Relaxed point defects in GeSAl2 (Pna21)

Each is one defect in a periodic cell, named by the atoms that it adds and removes. Nearby atoms may have rearranged, and its site needn't be the most stable one. Unless it was free, the lattice is the bulk crystal's, which may come from another functional.

One S vacancy (Al24Ge12S11, charge +2), relaxed in r2SCAN:
47
Lattice="-6.8782 0 6.4907 0 -7.8427 6.4907 6.8782 7.8427 6.4907" pbc="T T T"
Al 0.603 0.961 2.47
Ge -0.685 -0.974 3.203
Al -0.778 -5.221 5.494
Al -0.901 -0.7 5.579
Al 2.922 1.002 5.636
Al 2.827 4.916 5.629
Al -0.471 2.817 5.76
Ge 4.059 2.985 6.417
S -3.08 -0.91 6.489
Ge -2.799 -4.682 6.575
Ge 0.705 0.8 6.552
Al 4.003 2.953 8.843
Al -2.977 -1.021 8.9
Al 4.025 -0.984 8.913
Al 0.535 4.909 8.898
Al 3.928 6.819 8.874
Al -2.82 -4.888 9.006
Al -6.4 -2.959 8.954
Al 0.652 0.942 8.982
Al -2.794 2.907 8.968
Al 0.517 -2.928 9.31
S -3.965 -6.853 9.724
Ge 2.857 -2.965 9.654
Ge -0.71 -0.927 9.716
S -3.982 0.971 9.731
S 2.945 0.99 9.734
S -0.506 2.911 9.73
S 6.295 2.866 9.651
Ge 2.791 4.857 9.709
S -0.532 -4.961 9.846
Ge -4.131 -2.97 9.763
Al -4.071 -6.75 12.119
Al -3.565 -2.913 12.089
Al 2.735 4.941 12.128
Al -0.502 -0.946 12.163
Al 3.01 1.099 12.155
Al -0.535 2.913 12.153
Al -0.628 6.869 12.17
S 3.962 -0.952 12.948
Ge 0.739 1.001 12.94
Ge -6.291 -6.879 13.017
Ge -2.746 -4.944 13.036
S 0.549 -2.964 12.963
S -2.749 -0.905 12.979
S 0.497 4.91 13.017
Al 0.634 0.915 15.363
Ge -0.602 -0.972 16.232

One S vacancy (Al24Ge12S11, charge -2), loosely relaxed in r2SCAN:
47
Lattice="-6.8782 0 6.4907 0 -7.8427 6.4907 6.8782 7.8427 6.4907" pbc="T T T"
Al 0.606 0.992 2.401
Ge -0.606 -0.96 3.134
Al -0.485 -1.386 5.55
Al 2.803 4.897 5.647
Al -4.06 1.035 5.741
Al 2.869 0.972 5.675
Al -0.547 2.751 5.786
Al -0.156 -4.042 6.426
Ge 4.048 2.956 6.431
Ge 0.505 -6.544 6.467
Ge -2.612 -4.768 6.533
S -2.99 -0.962 6.464
Ge 0.612 0.707 6.471
Al 0.411 -3.162 8.783
Al -6.408 -2.983 8.82
Al 3.971 -1.051 8.89
Al -2.892 -1.032 8.882
Al 0.637 0.838 8.913
Al 4.102 2.957 8.87
Al 0.55 4.916 8.932
Al 3.972 6.824 8.93
Al -2.819 -4.92 8.988
Al -2.87 2.977 8.965
S 6.328 2.921 9.593
Ge -4.132 -2.977 9.669
Ge 2.696 -2.944 9.716
Ge -0.616 -1.07 9.729
S -3.955 0.965 9.739
S 2.957 0.984 9.71
S -0.51 2.891 9.7
Ge 2.82 4.843 9.743
S -3.993 -6.878 9.757
S -0.592 -5.053 9.946
Al -4.178 -3.041 12.118
Al -0.592 -0.975 12.15
Al 3.027 1.125 12.145
Al -0.541 2.938 12.121
Al 2.831 4.895 12.202
Ge 0.721 0.996 12.917
S 0.483 4.987 12.883
Ge -2.824 -4.878 13.028
S 0.519 -2.986 13.012
S -2.894 -1.018 12.955
S 3.943 -0.957 12.968
Al 0.582 1.006 15.352
Ge -0.632 -0.943 16.198
Al -0.64 -0.755 18.643

One S vacancy (Al24Ge12S11, charge +1, atomic moments summing to 0.3 μB), loosely relaxed in r2SCAN:
47
Lattice="-6.8782 0 6.4907 0 -7.8427 6.4907 6.8782 7.8427 6.4907" pbc="T T T"
Al 0.599 0.969 2.466
Ge -0.662 -0.964 3.254
Al -0.611 -4.845 5.646
Al 2.801 4.889 5.636
Al -0.713 -1.088 5.693
Al -4.054 1.045 5.67
Al 2.913 0.99 5.653
Al -0.483 2.793 5.71
Ge 4.058 2.974 6.448
S -3.01 -0.947 6.486
Ge 0.667 0.77 6.489
Al -6.405 -2.936 8.929
Al -2.943 -1.001 8.895
Al 4.011 -1.01 8.915
Al 0.648 0.942 8.923
Al -2.803 2.934 8.943
Al 4.039 2.964 8.889
Al 0.54 4.923 8.907
Al 3.95 6.821 8.909
Al -2.834 -4.892 8.97
Al 0.493 -2.917 9.028
S -3.974 -6.854 9.746
Ge -4.121 -2.954 9.73
Ge 2.801 -2.971 9.658
Ge -0.679 -0.931 9.726
S -3.973 0.988 9.731
S 2.938 0.987 9.73
S -0.506 2.927 9.723
S 6.313 2.917 9.724
Ge 2.796 4.864 9.735
S -0.534 -4.918 9.8
Al -3.691 -2.943 12.096
Al 2.961 1.048 12.142
Al -0.541 2.923 12.144
Al -0.529 -0.952 12.175
Al 2.751 4.924 12.167
Al -0.637 6.935 12.174
Ge -6.315 -6.786 13.016
Ge -2.75 -4.945 13.011
S 0.534 -2.972 12.969
S -2.784 -0.962 12.972
S 3.954 -0.972 12.952
Ge 0.699 0.997 12.965
Ge 4.047 3.06 13.023
S 0.483 4.937 12.986
Al 0.621 0.963 15.4
Ge -0.611 -0.953 16.231

One S vacancy (Al24Ge12S11, charge -1, atomic moments summing to 0.3 μB), loosely relaxed in r2SCAN:
47
Lattice="-6.8782 0 6.4907 0 -7.8427 6.4907 6.8782 7.8427 6.4907" pbc="T T T"
Al 0.615 0.966 2.454
Ge -0.627 -0.984 3.195
Al -0.585 -1.305 5.644
Al 2.789 4.885 5.622
Al -4.054 1.024 5.728
Al 2.891 0.973 5.681
Al -0.513 2.783 5.733
Al -0.247 -4.174 6.218
Ge 4.051 2.968 6.441
Ge 0.526 -6.608 6.517
Ge -2.679 -4.791 6.543
S -2.995 -0.977 6.485
Ge 0.625 0.738 6.468
Al 0.438 -3.078 8.728
Al -6.414 -2.982 8.845
Al -2.906 -1.032 8.901
Al 3.988 -1.036 8.886
Al 0.642 0.881 8.909
Al -2.842 2.95 8.944
Al 4.101 2.966 8.889
Al 0.545 4.924 8.928
Al 3.957 6.813 8.936
Al -2.839 -4.919 8.995
Ge -4.142 -2.975 9.692
Ge 2.722 -2.961 9.659
Ge -0.618 -1.039 9.7
S -3.952 0.965 9.748
S 2.953 0.982 9.71
S -0.513 2.903 9.7
S 6.328 2.933 9.68
Ge 2.806 4.84 9.748
S -3.998 -6.881 9.759
S -0.561 -4.993 9.867
Al -4.044 -3.032 12.131
Al -0.564 -0.973 12.133
Al 3.002 1.096 12.145
Al -0.546 2.946 12.122
Al 2.805 4.885 12.201
S -2.856 -1.007 12.948
Ge 0.704 1.006 12.93
S 0.476 4.985 12.918
Ge -2.78 -4.919 13.011
S 0.523 -2.98 12.995
S 3.939 -0.974 12.962
Al 0.577 1.011 15.373
Ge -0.628 -0.938 16.214
Al -0.65 -0.78 18.654

One S vacancy (Al24Ge12S11, charge -3, atomic moments summing to 0.4 μB), loosely relaxed in r2SCAN:
47
Lattice="-6.8782 0 6.4907 0 -7.8427 6.4907 6.8782 7.8427 6.4907" pbc="T T T"
Al 0.595 0.967 2.401
Ge -0.598 -0.969 3.212
Al 2.814 4.895 5.636
Al -0.582 -1.365 5.67
Al 2.884 0.946 5.689
Al -4.081 1.035 5.761
Al -0.553 2.741 5.764
Al -0.11 -3.941 6.403
Ge 4.053 2.948 6.425
Ge 0.494 -6.533 6.476
Ge -2.54 -4.791 6.462
S -3.025 -0.968 6.478
Ge 0.618 0.721 6.479
Al 0.385 -3.097 8.767
Al -6.371 -2.969 8.846
Al -2.791 -4.919 8.917
Al -2.89 -1.038 8.893
Al 3.978 -1.05 8.863
Al 0.64 0.865 8.919
Al -2.897 2.977 8.931
Al 4.118 2.962 8.866
Al 0.559 4.924 8.924
Al 3.997 6.826 8.943
S 6.345 2.924 9.581
Ge -4.085 -3 9.668
Ge 2.689 -2.935 9.705
S -3.959 0.962 9.746
S 2.968 0.984 9.704
S -0.514 2.91 9.703
Ge 2.827 4.844 9.744
S -3.983 -6.873 9.753
Ge -0.619 -1.03 9.755
S -0.573 -5.04 9.922
Al -4.416 -3.207 12.099
Al 3.042 1.121 12.146
Al -0.533 2.934 12.127
Al -0.615 -0.967 12.173
Al 2.836 4.861 12.215
Ge 0.73 0.984 12.914
S 0.486 4.976 12.893
Ge -2.82 -4.873 12.996
S 0.524 -2.985 13.004
S -2.902 -1.029 12.955
S 3.958 -0.967 12.97
Al 0.605 1.012 15.351
Ge -0.625 -0.934 16.195
Al -0.612 -0.751 18.647

One Ge vacancy (Al24Ge11S12, charge +4), loosely relaxed in r2SCAN:
47
Lattice="-6.8782 0 6.4907 0 -7.8427 6.4907 6.8782 7.8427 6.4907" pbc="T T T"
Ge -0.641 -1.064 3.123
Al 0.61 0.907 3.679
Al -0.077 -5.243 5.579
Al -0.646 -1.1 5.571
Al -0.658 2.916 5.712
Al 3.05 1.164 5.767
S -3.172 -0.738 6.32
S 0.648 -2.979 6.405
Ge 0.652 0.889 6.361
Ge 4.194 3.266 6.447
Al -3.138 -0.698 8.59
Al -2.677 -4.923 8.81
Al 0.549 -3.012 8.768
Al 0.455 0.95 8.832
Al -6.091 -2.869 8.878
Al 4.16 3.1 8.919
Al 0.492 4.913 8.948
Al 3.908 6.87 8.921
Al 3.98 -0.914 8.991
Al -2.906 3.106 8.951
S 2.821 1.051 9.642
S -3.963 -6.762 9.69
Ge -0.98 -1.345 9.694
S -0.576 2.884 9.717
Ge 2.774 4.904 9.729
S -0.46 -4.918 9.797
Ge -3.616 -2.833 9.802
Ge 2.725 -2.814 9.784
S -3.952 1.092 9.816
Al -4.469 -6.496 12.051
Al -0.657 -1.011 12.142
Al 2.941 1.113 12.08
Al 3.043 4.86 12.121
Al -1.206 5.796 12.062
Al 2.621 -2.841 12.209
Al -0.419 2.817 12.162
Al -3.934 -2.806 12.267
Ge 0.692 0.834 12.941
Ge 4.43 2.894 12.873
Ge -2.915 -4.878 13.016
S 0.412 -2.981 13.02
S 3.792 -0.947 13.016
S 0.751 4.761 13.018
S -2.856 -0.843 13.059
Al 0.651 0.91 15.406
S -0.289 2.959 16.165
Ge -0.642 -0.963 16.395

One Ge vacancy (Al24Ge11S12, charge -4), loosely relaxed in r2SCAN:
47
Lattice="-6.8782 0 6.4907 0 -7.8427 6.4907 6.8782 7.8427 6.4907" pbc="T T T"
Al 0.348 0.746 1.579
Ge -0.651 -0.906 3.139
Al -0.617 -0.977 5.63
Al 2.951 1.024 5.634
Al -0.68 2.842 5.605
Al 2.707 4.903 5.714
Al -0.292 -5.48 6.052
Ge 0.656 0.965 6.443
S 0.536 -2.924 6.508
S -2.818 -1.044 6.527
Ge 4.045 3.016 6.479
Al -2.883 -4.901 8.916
Al 0.554 -2.985 8.891
Al -6.367 -2.916 8.856
Al -2.799 -1.063 8.899
Al 0.659 0.961 8.9
Al 4.132 2.99 8.91
Al 3.906 6.876 8.885
Al 4.034 -1.03 9.023
Al -2.806 2.896 8.962
Al 0.569 4.983 8.972
S 6.371 2.951 9.637
S -4.005 -6.828 9.681
S -0.63 -4.861 9.747
Ge -0.529 -0.991 9.729
S 2.954 0.999 9.738
S -0.479 2.972 9.73
Ge 2.816 -3.013 9.759
Ge -4.099 -2.944 9.751
S -3.667 0.929 9.814
Ge 2.844 4.865 9.776
Al -4.093 -2.994 12.203
Al -0.639 -0.971 12.162
Al 2.864 1.008 12.238
Al -0.541 3.02 12.171
Al 2.973 4.843 12.223
Al -4.798 -6.616 12.629
Ge 0.549 1 12.905
Ge -2.939 -4.983 13.009
S 0.386 -2.985 13.01
S -2.901 -0.989 13.035
S 3.662 -1.023 13.026
Ge 4.226 2.892 12.964
S 0.688 4.867 12.952
Al 0.649 1.027 15.343
Ge -0.556 -0.875 16.308
Al -0.004 -0.299 18.691

One Ge vacancy (Al24Ge11S12, charge +2), loosely relaxed in r2SCAN:
47
Lattice="-6.8782 0 6.4907 0 -7.8427 6.4907 6.8782 7.8427 6.4907" pbc="T T T"
Ge -0.654 -1.001 3.151
Al 0.651 0.967 3.678
Al -0.716 -1.034 5.618
Al 3.047 1.143 5.643
Al -0.123 -5.211 5.664
Al -0.654 2.957 5.667
Ge 0.663 0.951 6.322
S -3.133 -0.809 6.426
Ge 4.178 3.229 6.433
S 0.592 -2.943 6.455
Al 0.595 -2.881 8.848
Al -2.908 -0.989 8.788
Al 0.678 0.983 8.834
Al -2.792 -4.885 8.879
Al -6.268 -2.96 8.93
Al 4.013 -0.974 8.899
Al -2.81 3.015 8.947
Al 4.144 3.051 8.917
Al 0.526 4.938 8.931
Al 3.909 6.871 8.97
Ge -0.623 -0.917 9.597
S 2.95 1.051 9.636
Ge -3.994 -2.943 9.711
S -3.892 1.015 9.741
S -0.475 2.906 9.694
Ge 2.794 4.876 9.745
S -4.007 -6.797 9.752
S -0.502 -4.843 9.771
Ge 2.833 -2.91 9.755
Al -0.624 -0.934 12.048
Al -1.308 5.716 11.97
Al -4.449 -6.496 12.118
Al -4.021 -2.858 12.149
Al 2.932 1.094 12.115
Al -0.409 2.839 12.139
Al 2.623 -2.86 12.174
Al 3.005 4.861 12.167
Ge 4.373 2.876 12.943
Ge -2.896 -4.843 13.013
S 0.415 -2.934 12.981
S 3.763 -0.974 13.034
S -2.873 -0.873 12.959
Ge 0.677 0.87 12.994
S 0.653 4.792 13.016
Al 0.624 0.927 15.45
S -0.452 2.898 16.216
Ge -0.645 -0.976 16.358

One Ge vacancy (Al24Ge11S12, charge -2), loosely relaxed in r2SCAN:
47
Lattice="-6.8782 0 6.4907 0 -7.8427 6.4907 6.8782 7.8427 6.4907" pbc="T T T"
Al 0.74 1.046 2.344
Ge -0.61 -0.863 3.157
Al -0.321 -4.98 5.635
Al -0.675 -0.926 5.644
Al 2.912 1.007 5.712
Al -0.773 2.783 5.675
Al 2.816 4.894 5.694
S 0.495 -2.857 6.482
S -2.858 -1.064 6.537
Ge 0.623 0.962 6.484
Ge 4.096 2.978 6.484
Al 3.967 6.903 8.84
Al -2.857 -4.942 8.874
Al -6.301 -2.856 8.894
Al 0.524 -2.926 8.909
Al -2.831 -1.08 8.878
Al 0.629 0.962 8.921
Al -2.874 2.902 8.928
Al 4.095 2.99 8.912
Al 0.559 4.956 8.91
Al 4.008 -1.033 8.972
S -3.983 -6.851 9.617
Ge 2.793 -2.991 9.744
S 2.95 0.99 9.715
S -0.519 2.959 9.711
S 6.385 2.98 9.66
Ge 2.846 4.909 9.719
S -0.554 -4.892 9.766
Ge -4.042 -2.988 9.751
Ge -0.594 -0.951 9.762
S -3.853 0.913 9.841
Al -0.517 2.947 12.128
Al 0.144 7.08 12.079
Al -4.094 -3.036 12.203
Al -0.639 -0.997 12.19
Al 2.928 0.967 12.166
Al 3.029 4.834 12.167
Al -5.328 -6.497 12.898
S 3.963 -0.996 12.938
Ge 0.626 0.955 12.896
Ge 4.245 2.853 12.929
S 0.698 4.857 12.947
Ge -3.127 -5.153 12.985
S 0.374 -3.018 12.99
S -2.92 -1.024 13.024
Al 0.686 1.004 15.328
Ge -0.574 -0.891 16.224

One Ge vacancy (Al24Ge11S12, charge -3, atomic moments summing to 0.3 μB), loosely relaxed in r2SCAN:
47
Lattice="-6.8782 0 6.4907 0 -7.8427 6.4907 6.8782 7.8427 6.4907" pbc="T T T"
Al 0.567 0.945 1.866
Ge -0.637 -0.874 3.09
Al -0.631 -0.952 5.594
Al 2.933 1.015 5.639
Al -0.697 2.807 5.617
Al 2.683 4.888 5.721
Al -0.24 -5.234 5.857
S 0.517 -2.913 6.48
S -2.785 -1.1 6.528
Ge 0.65 0.953 6.456
Ge 4.044 3.008 6.473
Al -2.869 -4.934 8.902
Al 0.536 -2.954 8.892
Al -6.333 -2.897 8.871
Al -2.809 -1.073 8.883
Al 0.642 0.961 8.908
Al 4.108 2.983 8.908
Al 3.903 6.879 8.87
Al 4.024 -1.032 9.044
Al -2.856 2.89 8.955
Al 0.555 4.982 8.976
S -4.002 -6.835 9.674
S -0.587 -4.896 9.726
S 2.937 0.993 9.739
S -0.514 2.967 9.722
S 6.371 2.965 9.667
Ge -4.065 -2.967 9.752
Ge 2.793 -3.01 9.762
Ge -0.562 -0.969 9.751
S -3.818 0.911 9.77
Ge 2.843 4.867 9.772
Al -4.081 -2.999 12.201
Al -0.647 -0.956 12.185
Al 2.857 0.971 12.219
Al -0.553 3.026 12.152
Al 3.041 4.799 12.209
Al 0.166 7.345 12.225
Al -4.934 -6.551 12.611
Ge 0.55 1.024 12.919
Ge -2.984 -5.024 13.002
S 0.353 -2.996 13.008
S -2.911 -0.998 13.042
S 3.652 -1.043 13.023
Ge 4.265 2.809 12.96
S 0.719 4.887 12.953
Al 0.655 1.019 15.355
Ge -0.562 -0.869 16.338

One Ge vacancy (Al24Ge11S12, charge +1, atomic moments summing to 0.4 μB), loosely relaxed in r2SCAN:
47
Lattice="-6.8782 0 6.4907 0 -7.8427 6.4907 6.8782 7.8427 6.4907" pbc="T T T"
Ge -0.646 -0.989 3.165
Al 0.656 0.977 3.718
Al -0.121 -5.212 5.644
Al -0.774 -1.051 5.632
Al 2.984 1.03 5.705
Al -0.647 2.974 5.689
Al 2.734 4.906 5.723
S -3.136 -0.847 6.438
Ge 0.585 0.908 6.351
S 0.574 -2.942 6.475
Ge 4.102 3.028 6.489
Al -2.917 -1.004 8.808
Al -2.771 -4.871 8.866
Al -6.271 -2.934 8.885
Al 0.629 -2.858 8.873
Al 4.065 -0.964 8.891
Al 0.666 0.999 8.874
Al 4.107 2.991 8.929
Al 0.545 4.99 8.924
Al -2.811 3.009 8.968
Al 3.926 6.868 8.952
Ge -0.632 -0.916 9.615
S -3.99 -6.782 9.723
Ge -4.011 -2.958 9.724
S 2.938 1.021 9.679
S 6.417 2.946 9.724
S -0.477 2.955 9.689
S -0.487 -4.825 9.792
Ge 2.881 -2.892 9.78
S -3.893 1.008 9.769
Ge 2.817 4.871 9.757
Al -1.322 5.787 11.775
Al -4.468 -6.478 12.08
Al -0.6 -0.921 12.072
Al 2.939 1.058 12.143
Al -0.505 2.927 12.138
Al -4.041 -2.914 12.162
Al 2.981 4.832 12.186
Ge 0.664 0.96 12.921
Ge 4.386 2.856 12.932
Ge -2.899 -4.885 13.03
S 0.452 -2.924 12.969
S -2.865 -0.958 12.951
S 3.786 -0.986 13.038
S 0.645 4.835 12.987
Al 0.659 1.036 15.352
Ge -0.565 -0.836 16.277

One Ge vacancy (Al24Ge11S12, charge -1, atomic moments summing to 0.4 μB), loosely relaxed in r2SCAN:
47
Lattice="-6.8782 0 6.4907 0 -7.8427 6.4907 6.8782 7.8427 6.4907" pbc="T T T"
Al 0.758 1.051 2.415
Ge -0.614 -0.883 3.146
Al -0.377 -4.96 5.616
Al -0.697 -0.922 5.63
Al 2.915 1.014 5.727
Al -0.77 2.787 5.673
Al 2.804 4.893 5.702
S 0.5 -2.891 6.47
S -2.901 -1.022 6.536
Ge 0.618 0.952 6.487
Ge 4.103 2.99 6.493
Al 3.968 6.893 8.827
Al -2.851 -4.962 8.902
Al -6.285 -2.862 8.896
Al 0.528 -2.929 8.912
Al -2.827 -1.076 8.884
Al 0.628 0.956 8.926
Al -2.875 2.907 8.942
Al 4.109 2.97 8.924
Al 0.576 4.927 8.907
Al 3.996 -1.042 8.967
S -3.976 -6.873 9.627
Ge -4.029 -2.992 9.74
S 2.953 0.982 9.707
S -0.515 2.954 9.708
S 6.419 2.952 9.684
Ge 2.864 4.893 9.719
S -0.55 -4.902 9.767
Ge 2.79 -2.995 9.752
Ge -0.592 -0.957 9.76
S -3.843 0.918 9.855
Al 0.023 7.089 12.019
Al 2.921 0.955 12.142
Al -0.519 2.981 12.119
Al -4.08 -2.999 12.187
Al -0.638 -0.985 12.185
Al 3.029 4.854 12.163
S 3.96 -0.99 12.93
Ge 0.627 0.984 12.882
S 0.684 4.919 12.943
Al -5.254 -6.537 12.963
Ge -3.128 -5.113 12.99
S 0.388 -3.012 12.987
S -2.916 -1.014 13.027
Ge 4.22 2.834 12.955
Al 0.71 0.989 15.307
Ge -0.57 -0.905 16.163

One Al vacancy (Al23Ge12S12, charge -3), loosely relaxed in r2SCAN:
47
Lattice="-6.8782 0 6.4907 0 -7.8427 6.4907 6.8782 7.8427 6.4907" pbc="T T T"
Al 0.618 1.001 2.487
Ge -0.61 -0.962 3.207
Al 2.828 4.88 5.44
Al -0.49 -4.863 5.661
Al -0.564 -0.994 5.654
Al 2.89 1.017 5.67
Al -0.595 2.88 5.7
Al -3.968 1.05 5.751
S 0.535 -2.927 6.356
Ge 4.079 3.01 6.438
S -2.877 -0.971 6.491
Ge 0.631 0.95 6.531
Al -6.288 -2.909 8.906
Al 4.053 2.97 8.887
Al 0.54 4.892 8.909
Al 3.994 6.839 8.904
Al -2.737 -4.905 8.974
Al 3.884 -1.193 8.994
Al -2.658 -1.029 9.001
Al 0.608 0.894 8.994
Al -3.013 3.267 9.074
Ge 2.141 -2.806 9.589
Ge -4.005 -2.952 9.69
Ge -0.309 -1.246 9.667
S 2.991 0.997 9.733
S 6.38 2.936 9.697
Ge 2.817 4.891 9.741
S -3.971 -6.872 9.756
S -3.921 1.007 9.751
S -0.502 2.934 9.754
S -0.593 -5.039 9.859
Al -4.096 -2.962 12.131
Al -0.615 -0.991 12.072
Al 2.911 1.038 12.142
Al -0.52 2.898 12.134
Al 2.882 4.896 12.186
Al -0.622 6.894 12.169
Ge -6.257 -6.877 13.001
S 0.527 -2.966 13.014
S -2.917 -0.991 12.97
S 3.963 -0.983 12.958
Ge 0.641 0.92 12.965
Ge 4.113 2.959 13.002
S 0.549 4.907 12.96
Ge -2.834 -4.82 13.09
Al 0.601 0.927 15.405
Ge -0.674 -1 16.218

One Al vacancy (Al23Ge12S12, charge -2, atomic moments summing to 0.4 μB), loosely relaxed in r2SCAN:
47
Lattice="-6.8782 0 6.4907 0 -7.8427 6.4907 6.8782 7.8427 6.4907" pbc="T T T"
Al 0.612 0.969 2.476
Ge -0.608 -0.987 3.207
Al -0.536 -1.016 5.644
Al -0.479 -4.869 5.657
Al -3.979 1.036 5.74
Al 2.9 1.033 5.651
Al -0.594 2.846 5.7
S 0.559 -2.939 6.37
Ge 4.062 3.043 6.407
S -2.847 -0.981 6.485
Ge 0.648 0.929 6.521
Al -6.273 -2.919 8.888
Al -2.594 -1.123 8.92
Al 3.854 -1.061 8.931
Al 4.069 3.023 8.866
Al 3.986 6.843 8.923
Al -2.722 -4.929 8.976
Al 0.665 0.933 8.974
Al -3.179 3.186 8.997
Al 0.517 4.874 8.955
Ge -3.985 -2.967 9.678
Ge 2.143 -2.686 9.652
Ge -0.223 -1.215 9.727
S -3.882 0.948 9.731
S 3 1.058 9.731
S -0.532 2.91 9.743
S 6.385 2.934 9.691
Ge 2.803 4.903 9.75
S -3.98 -6.877 9.764
S -0.575 -5.053 9.865
Al 2.75 -2.906 12.036
Al -4.094 -2.951 12.11
Al -0.576 -1.016 12.146
Al -0.533 2.907 12.123
Al 2.909 1.056 12.164
Al 2.884 4.883 12.189
Al -0.637 6.884 12.18
S -2.9 -0.976 12.946
Ge -6.259 -6.891 12.996
S 3.944 -0.97 12.977
Ge 0.633 0.937 12.976
Ge 4.131 2.963 13.007
S 0.55 4.901 12.954
Ge -2.846 -4.818 13.053
S 0.506 -2.984 13.052
Al 0.582 0.908 15.416
Ge -0.719 -1.02 16.23

One interstitial S atom (Al24Ge12S13, charge -2), loosely relaxed in r2SCAN:
49
Lattice="-6.8782 0 6.4907 0 -7.8427 6.4907 6.8782 7.8427 6.4907" pbc="T T T"
Al 0.574 1.008 2.51
Ge -0.646 -0.94 3.307
Al 3.292 4.834 5.524
Al -4.16 0.824 5.643
Al -0.57 -4.896 5.691
Al 2.645 1.213 5.698
Al -0.694 -0.864 5.755
S 0.396 -2.878 6.537
Ge 0.39 1.196 6.546
Ge 4.233 2.86 6.509
S -2.983 -1.039 6.558
Al 4.056 -1.072 8.711
Al 0.483 4.966 8.667
Al -2.864 2.925 8.777
Al -6.343 -2.896 8.948
Al 4.044 2.961 8.936
Al 3.98 6.744 8.936
Al -2.817 -4.891 9.004
Al 0.539 -2.888 8.98
Al -2.92 -1.017 9.048
Al 0.624 0.987 8.973
Ge 2.872 -2.968 9.637
S -3.944 -6.924 9.737
S 2.956 0.95 9.732
S -0.522 2.939 9.747
Ge 2.715 4.834 9.743
S -0.542 -4.841 9.824
Ge -4.1 -2.988 9.812
Ge -0.621 -0.931 9.835
S -4.031 1.012 9.758
S 6.364 2.957 9.772
Al 2.963 0.967 12.146
Al -0.441 2.786 12.124
Al 2.813 4.822 12.183
Al -0.605 6.874 12.205
Al -0.767 -4.615 12.346
Al -4.186 -2.905 12.275
Al -0.253 -1.247 12.266
Ge -3.103 -5.046 12.835
S 1.244 -2.993 12.843
S 4.065 -1.004 12.992
S -3.491 -0.791 12.965
Ge 0.729 0.861 12.993
Ge 4.06 2.933 13.041
S 0.522 4.867 13.007
Ge -6.362 -6.888 13.054
S -1.394 -2.711 13.624
Al 0.643 0.951 15.426
Ge -0.592 -0.93 16.27

One interstitial S atom (Al24Ge12S13, charge -1, atomic moments summing to 0.5 μB), loosely relaxed in r2SCAN:
49
Lattice="-6.8782 0 6.4907 0 -7.8427 6.4907 6.8782 7.8427 6.4907" pbc="T T T"
Al 0.59 1.006 2.493
Ge -0.63 -0.937 3.287
Al -4.046 0.821 5.561
Al 3.296 4.861 5.551
Al -0.579 -4.891 5.663
Al -0.691 -0.879 5.732
Al 2.648 1.21 5.712
S 0.363 -2.883 6.541
S -2.966 -1.028 6.547
Ge 4.223 2.868 6.512
Ge 0.384 1.156 6.571
Al 4.003 -1.055 8.748
Al 0.485 4.941 8.675
Al -6.341 -2.901 8.933
Al -2.851 2.934 8.895
Al 4.037 2.966 8.935
Al 4.003 6.743 8.91
Al -2.826 -4.878 8.976
Al 0.517 -2.892 8.991
Al 0.608 0.974 9.003
Al -2.931 -1.018 9.056
S -3.931 -6.916 9.703
Ge 2.84 -2.96 9.672
S 2.933 0.967 9.74
Ge 2.721 4.853 9.73
S -0.563 -4.857 9.828
Ge -4.105 -2.993 9.814
Ge -0.643 -0.943 9.845
S -4.029 1.003 9.783
S -0.532 2.939 9.764
S 6.358 2.955 9.752
Al 2.948 0.959 12.144
Al -0.442 2.787 12.144
Al 2.82 4.827 12.165
Al -0.531 6.899 12.169
Al -0.647 -4.634 12.319
Al -4.247 -2.876 12.268
Al -0.315 -1.269 12.273
S 1.224 -2.98 12.856
Ge -6.246 -6.815 13.021
Ge -3.155 -4.991 12.953
S 4.123 -0.973 12.978
S -3.501 -0.801 13
Ge 0.71 0.831 12.981
Ge 4.056 2.926 13.02
S 0.537 4.873 12.996
S -1.45 -2.838 13.606
Al 0.633 0.955 15.406
Ge -0.612 -0.936 16.225

One interstitial Ge atom (Al24Ge13S12, charge +2), relaxed in r2SCAN:
49
Lattice="-6.8782 0 6.4907 0 -7.8427 6.4907 6.8782 7.8427 6.4907" pbc="T T T"
Al 0.632 0.98 2.467
Ge -0.616 -0.925 3.268
Al -0.541 3.026 5.615
Al -0.551 -4.951 5.671
Al -0.682 -1.056 5.679
Al -4.042 0.995 5.656
Al 2.997 0.997 5.687
Al 2.806 4.909 5.718
S 0.522 -2.941 6.506
S -2.996 -1.051 6.479
Ge 0.648 1.013 6.482
Ge 4.032 2.985 6.538
Ge -1.502 0.928 7.691
Al -2.827 -4.912 8.93
Al -6.357 -2.912 8.94
Al 0.549 -2.932 8.895
Al 0.549 4.957 8.946
Al -2.938 -1.08 8.979
Al 4.021 -1.02 8.953
Al -2.836 3.033 9.004
Al 4.088 2.971 8.972
Al 3.982 6.831 8.962
Al 0.779 0.998 9.101
S -0.523 -4.886 9.732
Ge -0.599 -0.965 9.74
Ge 2.808 4.873 9.746
S -3.954 -6.858 9.751
Ge -4.101 -3.024 9.753
Ge 2.772 -2.913 9.778
S -3.944 0.981 9.802
S 3.006 0.989 9.786
S 6.367 2.938 9.758
S -0.486 2.967 9.799
Al -4.103 -2.917 12.163
Al -0.629 -0.939 12.207
Al 2.908 1.008 12.233
Al -0.574 2.912 12.217
Al 2.737 4.794 12.169
Al -0.642 6.877 12.214
Ge -6.267 -6.893 13.024
Ge -2.822 -4.845 12.987
S 0.511 -2.905 13.005
S -2.925 -0.998 12.999
S 3.954 -0.99 13.028
Ge 0.63 0.961 12.998
Ge 4.084 2.968 13.002
S 0.476 4.898 13.024
Al 0.619 0.963 15.435
Ge -0.613 -0.939 16.274
